Relaxed structures from a DFT study of interstitial Cl in amorphous In-Ga oxide (In:Ga = 1:1)

They can include metastable forms and reference structures, such as a clean host or a free molecule. Learned potentials proposed many of the starting structures, and made any amorphous part.

A periodic cell (ClGa36In36O108, charge -1), relaxed in r2SCAN:
181
Lattice="13.3057 0 0 0 13.3057 0 0 0 13.3057" pbc="T T T"
In 8.716 6.254 0.034
In 11.035 12.938 0.006
O 2.347 2.732 0.062
O 11.629 10.862 0.101
O 10.231 7.714 0.305
O 2.164 5.878 0.378
O 5.239 2.639 0.5
In 0.531 1.635 0.583
O 8.06 4.248 0.683
In 5.965 8.31 0.704
Ga 11.834 4.109 0.847
O 6.611 6.282 0.79
O 6.033 10.382 0.873
Ga 9.19 2.821 0.964
In 2.866 7.631 1.044
Ga 7.888 0.019 1.181
O 12.583 5.715 1.303
Ga 2.257 10.997 1.332
Ga 3.595 2.812 1.429
O 9.465 12.48 1.391
O 12.085 0.627 1.521
In 12.914 9.656 1.56
O 1.816 9.24 1.682
O 8.005 1.734 1.756
O 9.323 9.653 1.812
O 0.002 3.243 1.937
O 10.539 3.529 1.962
In 1.175 5.051 1.968
O 0.578 11.399 2.058
O 6.399 13.005 2.159
O 4.543 7.933 2.276
O 1.274 0.753 2.394
O 9.195 6.305 2.355
Ga 9.894 8.018 2.481
O 3.473 11.832 2.457
O 4.029 1.434 2.569
In 6.091 1.835 2.626
O 2.891 4.04 2.583
In 7.154 5.332 2.596
O 11.784 8.24 2.625
Ga 9.72 11.215 2.703
Ga 12.833 12.72 2.673
In 5.556 11.236 2.827
O 5.601 3.933 3.009
Ga 2.855 0.164 3.187
O 11.45 11.422 3.297
O 1.067 6.692 3.359
In 13.138 2.081 3.696
O 8.277 3.941 3.691
O 6.241 9.382 3.675
In 10.163 4.682 3.754
Ga 12.62 7.116 3.819
Ga 4.082 4.428 3.939
O 8.351 11.325 3.937
Ga 5.097 7.808 4.045
O 11.995 5.442 4.163
O 6.583 6.661 4.206
O 9.296 8.473 4.264
O 12.77 0.125 4.371
O 7.101 1.516 4.406
O 3.774 6.214 4.371
Ga 7.812 9.616 4.569
O 11.458 2.919 4.791
O 5.752 12.141 4.808
O 1.022 3.229 4.917
Ga 2.108 6.728 4.912
O 2.668 0.327 4.992
Ga 11.54 12.046 5.142
In 7.689 12.991 5.068
Ga 7.63 3.07 5.175
O 3.851 3.439 5.439
O 12.117 7.949 5.421
O 10.101 13.27 5.377
O 1.606 8.44 5.528
O 9.12 5.676 5.595
O 4.496 8.399 5.739
Ga 10.462 8.691 5.705
Ga 10.588 1.67 5.827
In 12.922 4.441 5.841
Ga 7.311 6.01 5.751
O 10.535 10.512 5.802
O 2.974 11.146 5.933
O 6.595 4.33 6.037
In 2.385 2.125 6.15
O 1.05 5.974 6.218
Ga 3.002 9.399 6.193
O 9.007 2.568 6.264
O 7.855 9.725 6.385
In 4.523 12.47 6.402
O 12.788 11.725 6.463
In 1.406 12.507 6.556
Cl 5.713 1.508 6.874
O 0.675 1.185 6.971
In 0.189 7.814 7.032
O 7.953 12.82 7.128
In 4.86 3.977 7.183
O 11.596 5.449 7.18
Ga 9.856 5.963 7.231
In 9.287 11.278 7.245
O 9.744 7.833 7.268
O 6.864 6.865 7.357
O 3.093 0.194 7.556
O 11.217 2.032 7.578
O 3.807 5.724 7.655
In 4.695 7.543 7.742
Ga 7.695 8.678 7.925
O 0.264 3.895 7.968
O 2.917 8.798 7.997
O 3.106 3.008 8.129
Ga 12.983 2.106 8.154
O 12.289 9.108 8.206
Ga 12.557 11.012 8.247
O 1.153 11.083 8.219
O 5.577 11.904 8.222
In 9.373 2.766 8.306
O 5.881 9.065 8.431
O 9.036 4.884 8.561
O 10.874 11.75 8.572
In 2.149 4.892 8.661
Ga 6.917 13.205 8.677
O 0.566 6.503 8.844
Ga 12.354 5.37 8.858
O 8.883 9.966 8.85
O 7.802 1.689 9.038
O 5.962 4.131 9.017
Ga 2.119 9.943 9.229
In 3.426 1.183 9.326
In 10.464 8.462 9.252
In 7.205 5.779 9.402
Ga 5.289 10.527 9.37
O 8.184 7.693 9.603
O 5.509 0.84 9.74
O 11.01 6.488 9.718
O 13.037 1.382 9.834
Ga 6.3 2.525 9.756
O 3.568 10.677 10.128
O 7.917 12.615 10.118
O 12.065 4.095 10.19
O 2.849 6.555 10.282
In 9.703 11.458 10.328
O 12.962 11.603 10.308
O 9.828 2.736 10.398
O 5.73 7.012 10.418
Ga 1.179 7.235 10.51
O 1.074 9.042 10.479
O 2.268 13.229 10.639
O 1.746 4.008 10.685
In 10.017 4.866 10.74
Ga 0.43 13.195 10.705
Ga 6.987 8.348 10.898
O 6.241 10.041 10.879
O 10.825 9.564 11.017
O 3.989 2.284 11.065
In 8.573 1.07 11.245
In 11.556 1.905 11.28
O 10.469 13.25 11.275
Ga 0.128 4.395 11.41
O 8.008 5.335 11.396
O 6.88 2.565 11.525
Ga 4.238 6.635 11.466
O 0.071 6.219 11.57
Ga 3.167 11.852 11.558
In 12.841 10.104 11.672
Ga 3.099 3.639 11.885
O 4.491 4.881 12.069
In 5.351 1.141 12.227
O 8.716 11.123 12.196
O 4.772 12.463 12.169
O 13.012 0.488 12.325
In 6.644 11.386 12.414
O 7.713 8.26 12.596
O 7.245 0.14 12.745
O 12.709 3.237 12.67
In 6.39 4.276 12.744
O 10.653 5.166 12.74
O 4.262 7.929 12.758
O 2.032 11.274 12.838
O 9.949 1.787 12.942
In 12.038 6.888 13.026
In 9.722 9.607 13.003
O 13.141 8.617 13.066

A periodic cell (ClGa36In36O108, charge -1), relaxed in HSE06:
181
Lattice="13.3057 0 0 0 13.3057 0 0 0 13.3057" pbc="T T T"
In 8.703 6.257 0.031
In 11.043 12.923 0.012
O 2.35 2.725 0.07
O 11.626 10.857 0.084
O 10.218 7.711 0.279
O 2.179 5.897 0.416
O 5.234 2.626 0.487
In 0.533 1.631 0.588
O 8.049 4.255 0.671
In 5.965 8.306 0.7
Ga 11.834 4.103 0.842
O 6.622 6.291 0.814
O 6.033 10.375 0.882
Ga 9.179 2.829 0.954
In 2.887 7.641 1.054
Ga 7.885 0.029 1.173
O 12.594 5.702 1.282
Ga 2.252 11.011 1.345
Ga 3.601 2.805 1.433
O 9.456 12.479 1.378
O 12.095 0.605 1.504
In 12.927 9.641 1.529
O 1.814 9.244 1.64
O 7.983 1.745 1.735
O 9.347 9.662 1.806
O 0.002 3.238 1.937
O 10.527 3.542 1.947
In 1.178 5.052 1.967
O 0.562 11.378 2.071
O 6.411 13.002 2.169
O 4.552 7.951 2.28
O 1.274 0.746 2.386
O 9.196 6.319 2.357
Ga 9.896 8.028 2.482
O 3.468 11.832 2.48
O 4.037 1.428 2.573
In 6.093 1.828 2.643
O 2.881 4.025 2.588
In 7.141 5.334 2.602
O 11.79 8.242 2.605
Ga 9.716 11.227 2.703
Ga 12.829 12.715 2.678
In 5.552 11.246 2.834
O 5.592 3.927 3.006
Ga 2.849 0.171 3.197
O 11.432 11.45 3.314
O 1.048 6.689 3.357
In 13.137 2.088 3.696
O 8.271 3.963 3.697
In 10.152 4.698 3.733
O 6.233 9.406 3.701
Ga 12.607 7.121 3.816
Ga 4.072 4.424 3.94
O 8.36 11.335 3.949
Ga 5.099 7.817 4.046
O 11.966 5.458 4.168
O 6.571 6.657 4.209
O 9.3 8.498 4.26
O 12.755 0.15 4.357
O 7.133 1.521 4.401
O 3.752 6.212 4.358
Ga 7.813 9.632 4.577
O 11.457 2.929 4.778
O 5.753 12.155 4.816
O 0.995 3.216 4.943
Ga 2.093 6.736 4.903
O 2.629 0.342 4.993
In 7.686 12.995 5.073
Ga 7.638 3.079 5.181
Ga 11.534 12.071 5.151
O 12.108 7.965 5.408
O 10.105 13.293 5.39
O 3.835 3.452 5.451
O 1.605 8.441 5.544
O 9.104 5.679 5.605
O 4.477 8.389 5.734
Ga 10.456 8.705 5.708
Ga 10.588 1.692 5.822
In 12.907 4.449 5.834
Ga 7.301 6.007 5.756
O 10.542 10.523 5.827
O 2.992 11.151 5.948
O 6.578 4.328 6.026
In 2.382 2.127 6.15
O 1.012 5.991 6.189
Ga 2.997 9.404 6.202
O 9.015 2.591 6.271
O 7.867 9.71 6.391
In 4.552 12.446 6.43
O 12.797 11.759 6.461
In 1.427 12.511 6.574
Cl 5.72 1.508 6.857
O 0.718 1.182 7.028
In 0.17 7.809 7.015
O 7.95 12.793 7.119
In 4.856 3.977 7.188
O 11.59 5.434 7.184
Ga 9.854 5.96 7.231
O 9.759 7.828 7.266
In 9.286 11.266 7.26
O 6.851 6.863 7.357
O 3.126 0.175 7.557
O 11.23 2.055 7.566
O 3.806 5.717 7.684
In 4.69 7.539 7.721
Ga 7.68 8.676 7.934
O 0.276 3.902 7.973
O 2.941 8.812 8.002
O 3.117 3.001 8.136
Ga 12.989 2.117 8.164
O 12.29 9.101 8.192
Ga 12.556 11.005 8.221
O 1.147 11.059 8.202
O 5.595 11.893 8.24
In 9.395 2.775 8.309
O 5.868 9.051 8.437
O 9.039 4.883 8.566
O 10.875 11.723 8.584
In 2.155 4.874 8.686
Ga 6.933 13.207 8.674
O 0.574 6.499 8.838
Ga 12.358 5.377 8.855
O 8.884 9.954 8.851
O 7.826 1.695 9.02
O 5.982 4.128 9.005
In 10.465 8.461 9.239
Ga 2.115 9.94 9.231
In 3.446 1.175 9.314
In 7.207 5.779 9.409
Ga 5.279 10.514 9.378
O 8.165 7.692 9.599
O 5.526 0.855 9.711
Ga 6.332 2.523 9.734
O 11.003 6.492 9.708
O 13.011 1.382 9.839
O 3.558 10.683 10.13
O 7.956 12.639 10.103
O 12.068 4.112 10.186
O 2.841 6.54 10.307
In 9.701 11.452 10.332
O 12.992 11.604 10.314
O 9.846 2.732 10.397
O 5.734 6.992 10.437
Ga 1.176 7.226 10.508
O 1.07 9.032 10.472
O 2.271 13.233 10.618
O 1.75 4.003 10.701
In 10.025 4.866 10.739
Ga 0.434 13.206 10.707
Ga 6.976 8.34 10.902
O 6.232 10.034 10.884
O 10.818 9.564 10.999
O 3.984 2.25 11.07
In 8.586 1.067 11.248
In 11.554 1.894 11.295
O 10.47 13.235 11.303
Ga 0.124 4.393 11.408
O 8.018 5.328 11.392
O 6.885 2.553 11.513
Ga 4.241 6.613 11.475
O 0.07 6.216 11.575
In 12.815 10.092 11.639
Ga 3.174 11.871 11.556
Ga 3.107 3.607 11.887
O 4.497 4.857 12.073
O 4.792 12.469 12.141
In 5.366 1.138 12.216
O 8.694 11.079 12.172
O 13.023 0.506 12.323
In 6.636 11.368 12.427
O 7.691 8.244 12.599
O 7.25 0.122 12.737
O 12.701 3.238 12.666
In 6.392 4.253 12.738
O 10.647 5.172 12.731
O 4.273 7.905 12.768
O 9.933 1.794 12.935
O 2.067 11.323 12.862
In 12.027 6.878 13.024
O 13.101 8.618 13.039
In 9.735 9.61 13.004
